Relaxed crystal structures

LiMg6NiO8 (P4/mmm), relaxed in r2SCAN:
{"group": "P4/mmm", "cell": {"a": 4.167, "c": 8.339}, "sites": [["Li", "1a", 0, 0, 0], ["Mg", "1c", 0.5, 0.5, 0], ["Mg", "1d", 0.5, 0.5, 0.5], ["Mg", "4i", 0, 0.5, 0.2422], ["Ni", "1b", 0, 0, 0.5], ["O", "2e", 0, 0.5, 0.5], ["O", "2f", 0, 0.5, 0], ["O", "2g", 0, 0, 0.2757], ["O", "2h", 0.5, 0.5, 0.2531]]}

LiMg5Ni2O8 (P4/mmm), relaxed in r2SCAN:
{"group": "P4/mmm", "cell": {"a": 2.946, "c": 16.438}, "sites": [["Li", "1a", 0, 0, 0], ["O", "1c", 0.5, 0.5, 0], ["Ni", "2h", 0.5, 0.5, 0.1146], ["O", "2g", 0, 0, 0.1205], ["Mg", "2g", 0, 0, 0.2422], ["O", "2h", 0.5, 0.5, 0.2425], ["Mg", "2h", 0.5, 0.5, 0.3714], ["O", "2g", 0, 0, 0.3714], ["Mg", "1b", 0, 0, 0.5], ["O", "1d", 0.5, 0.5, 0.5]]}

Mg7Ni3O9 (P2/m), relaxed in r2SCAN:
{"group": "P2/m", "cell": {"a": 2.953, "b": 2.951, "c": 20.55, "beta": 90.72}, "sites": [["Mg", "1a", 0, 0, 0], ["Mg", "2m", 0.0179, 0, 0.2055], ["Mg", "2n", 0.4724, 0.5, 0.6912], ["Mg", "2n", 0.491, 0.5, 0.8972], ["Ni", "1h", 0.5, 0.5, 0.5], ["Ni", "2m", 0.0498, 0, 0.4132], ["O", "1e", 0.5, 0.5, 0], ["O", "2m", 0.009, 0, 0.1027], ["O", "2m", 0.0264, 0, 0.3082], ["O", "2n", 0.461, 0.5, 0.5911], ["O", "2n", 0.4821, 0.5, 0.7944]]}

LiMg4Ni3O8 (P4/mmm), relaxed in r2SCAN:
{"group": "P4/mmm", "cell": {"a": 4.144, "c": 8.315}, "sites": [["Li", "1a", 0, 0, 0], ["Ni", "1c", 0.5, 0.5, 0], ["Ni", "1d", 0.5, 0.5, 0.5], ["Mg", "4i", 0, 0.5, 0.2438], ["Ni", "1b", 0, 0, 0.5], ["O", "2e", 0, 0.5, 0.5], ["O", "2f", 0, 0.5, 0], ["O", "2g", 0, 0, 0.2713], ["O", "2h", 0.5, 0.5, 0.2517]]}

Mg7Ni2O10 (P4/mmm), relaxed in r2SCAN:
{"group": "P4/mmm", "cell": {"a": 2.942, "c": 20.611}, "sites": [["O", "1c", 0.5, 0.5, 0], ["Ni", "2h", 0.5, 0.5, 0.0856], ["O", "2g", 0, 0, 0.0955], ["Mg", "2g", 0, 0, 0.1919], ["O", "2h", 0.5, 0.5, 0.1915], ["Mg", "2h", 0.5, 0.5, 0.2946], ["O", "2g", 0, 0, 0.2947], ["Mg", "2g", 0, 0, 0.3973], ["O", "2h", 0.5, 0.5, 0.3973], ["Mg", "1d", 0.5, 0.5, 0.5], ["O", "1b", 0, 0, 0.5]]}

Mg5Ni2Fe5O7 (P4/mmm), relaxed in r2SCAN:
{"group": "P4/mmm", "cell": {"a": 2.962, "c": 21.574}, "sites": [["Fe", "1a", 0, 0, 0], ["Ni", "2h", 0.5, 0.5, 0.0597], ["Fe", "2g", 0, 0, 0.1202], ["Fe", "2h", 0.5, 0.5, 0.1943], ["O", "2g", 0, 0, 0.21], ["Mg", "2g", 0, 0, 0.3051], ["O", "2h", 0.5, 0.5, 0.304], ["Mg", "2h", 0.5, 0.5, 0.4022], ["O", "2g", 0, 0, 0.4024], ["Mg", "1b", 0, 0, 0.5], ["O", "1d", 0.5, 0.5, 0.5]]}

Mg5Ni2Co3O9 (Pmm2), relaxed in r2SCAN:
{"group": "Pmm2", "cell": {"a": 2.957, "b": 20.225, "c": 2.964}, "sites": [["Mg", "1a", 0, 0, 0], ["Mg", "2g", 0, 0.2052, 0], ["Mg", "2h", 0.5, 0.3101, 0.4998], ["Ni", "2h", 0.5, 0.103, 0.5], ["Co", "1d", 0.5, 0.5, 0.441], ["Co", "2g", 0, 0.423, 0.0057], ["O", "1c", 0.5, 0, 0.5], ["O", "2g", 0, 0.1028, 0], ["O", "2g", 0, 0.3107, 0.9999], ["O", "2h", 0.5, 0.2063, 0.5], ["O", "2h", 0.5, 0.4103, 0.4993]]}

Mg7Co3O9 (P4/mmm), relaxed in r2SCAN:
{"group": "P4/mmm", "cell": {"a": 2.969, "c": 20.344}, "sites": [["Co", "1a", 0, 0, 0], ["Co", "2h", 0.5, 0.5, 0.0784], ["O", "2g", 0, 0, 0.0902], ["Mg", "2g", 0, 0, 0.1899], ["O", "2h", 0.5, 0.5, 0.1892], ["Mg", "2h", 0.5, 0.5, 0.2931], ["O", "2g", 0, 0, 0.2932], ["Mg", "2g", 0, 0, 0.3966], ["O", "2h", 0.5, 0.5, 0.3966], ["Mg", "1d", 0.5, 0.5, 0.5], ["O", "1b", 0, 0, 0.5]]}

Mg5Ni2Mn5O7 (P4/mmm), relaxed in r2SCAN:
{"group": "P4/mmm", "cell": {"a": 3, "c": 22.4}, "sites": [["Mn", "1a", 0, 0, 0], ["Ni", "2h", 0.5, 0.5, 0.0648], ["Mn", "2g", 0, 0, 0.127], ["Mn", "2h", 0.5, 0.5, 0.2104], ["O", "2g", 0, 0, 0.2201], ["Mg", "2g", 0, 0, 0.3133], ["O", "2h", 0.5, 0.5, 0.3131], ["Mg", "2h", 0.5, 0.5, 0.4067], ["O", "2g", 0, 0, 0.4067], ["Mg", "1b", 0, 0, 0.5], ["O", "1d", 0.5, 0.5, 0.5]]}

Mg5Ni3Mn4O7 (P4/mmm), relaxed in r2SCAN:
{"group": "P4/mmm", "cell": {"a": 2.98, "c": 22.146}, "sites": [["Ni", "1a", 0, 0, 0], ["Mn", "2h", 0.5, 0.5, 0.0647], ["Ni", "2g", 0, 0, 0.1256], ["Mn", "2h", 0.5, 0.5, 0.2056], ["O", "2g", 0, 0, 0.2166], ["Mg", "2g", 0, 0, 0.3105], ["O", "2h", 0.5, 0.5, 0.3101], ["Mg", "2h", 0.5, 0.5, 0.4052], ["O", "2g", 0, 0, 0.4052], ["Mg", "1b", 0, 0, 0.5], ["O", "1d", 0.5, 0.5, 0.5]]}

Mg5Ni3Mn2O9 (P4/mmm), relaxed in r2SCAN:
{"group": "P4/mmm", "cell": {"a": 2.993, "c": 20.4}, "sites": [["Ni", "1a", 0, 0, 0], ["Mn", "2h", 0.5, 0.5, 0.0811], ["O", "2g", 0, 0, 0.0926], ["Ni", "2g", 0, 0, 0.1937], ["O", "2h", 0.5, 0.5, 0.1927], ["Mg", "2h", 0.5, 0.5, 0.2938], ["O", "2g", 0, 0, 0.2951], ["Mg", "2g", 0, 0, 0.3975], ["O", "2h", 0.5, 0.5, 0.3973], ["Mg", "1d", 0.5, 0.5, 0.5], ["O", "1b", 0, 0, 0.5]]}
